Computed properties of Yb4SiSe3 (I4/mmm)

This crystal was modelled from Y4SiSe3 (I4/mmm; itself a constructed crystal) by replacing Y by Yb.

Method
Our DFT code relaxed the cell in PBEsol, with our DFT code's soft PAW datasets, plane waves to 420 eV, Gaussian smearing of 0.1 eV. That geometry also served for the hybrid HSE06 (our DFT code) and r2SCAN (VASP). A copy was also relaxed with the machine-learned potential PET-OMat-S.

Computing times, on virtual CPUs of a shared AMD EPYC server
Method | k-points | One run
PBEsol (our DFT code) | 9×9×9 | 72 s on 2 CPUs
r2SCAN (VASP) | 9×9×9 | not given
HSE06 (our DFT code) | 7×7×7 | 2.5 min on 16 CPUs
PET-OMat-S | n/a | under 1 s on 1 CPU
One run is the wall time to compute the 8-atom cell from scratch, at fixed geometry with those k-points, plus any analysis of its bands, orbitals and charges, which differs between methods.

PBEsol: Without U the 4f levels lie too near the Fermi level. HSE06: An open 4f shell can settle in one of several states, which need not be the lowest. r2SCAN: The 4f electrons are frozen in the core as in Yb2+, so there are no 4f levels or moments; without U the 4f levels lie too near the Fermi level. HSE06 tends to make a metal's bands too wide and its moments too large, so a GGA is often nearer to measurement. The density of states is a broadened average over interpolated bands, and can be 20% or more from the value at the Fermi level itself.

Structure
The crystal is tetragonal, I4/mmm (No. 139), with a = 5.719 Å, c = 11.481 Å. Its sites are Si 2a (0, 0, 0); Se 2b (0, 0, 1/2), 4d (0, 1/2, 1/4); Yb 4c (0, 1/2, 0), 4e (0, 0, 0.2489).

Properties
Property | Method and value
Formation energy (eV/atom) | PBEsol gives −1.545, PET-OMat-S gives −1.510
Volume per atom (Å³) | PBEsol gives 23.47, PET-OMat-S gives 22.85
Bulk modulus (GPa) | PET-OMat-S gives 79
Density of states at E_F (states/eV per atom) | PBEsol gives 3.69, HSE06 gives 0.64, r2SCAN gives 0.73

It has no band gap in PBEsol. It has none in HSE06 either. In VASP, PBEsol gives a density of states at E_F of 0.75 states/eV per atom.

Stability
At 0 K, PET-OMat-S finds no imaginary vibration in a supercell of 64 atoms.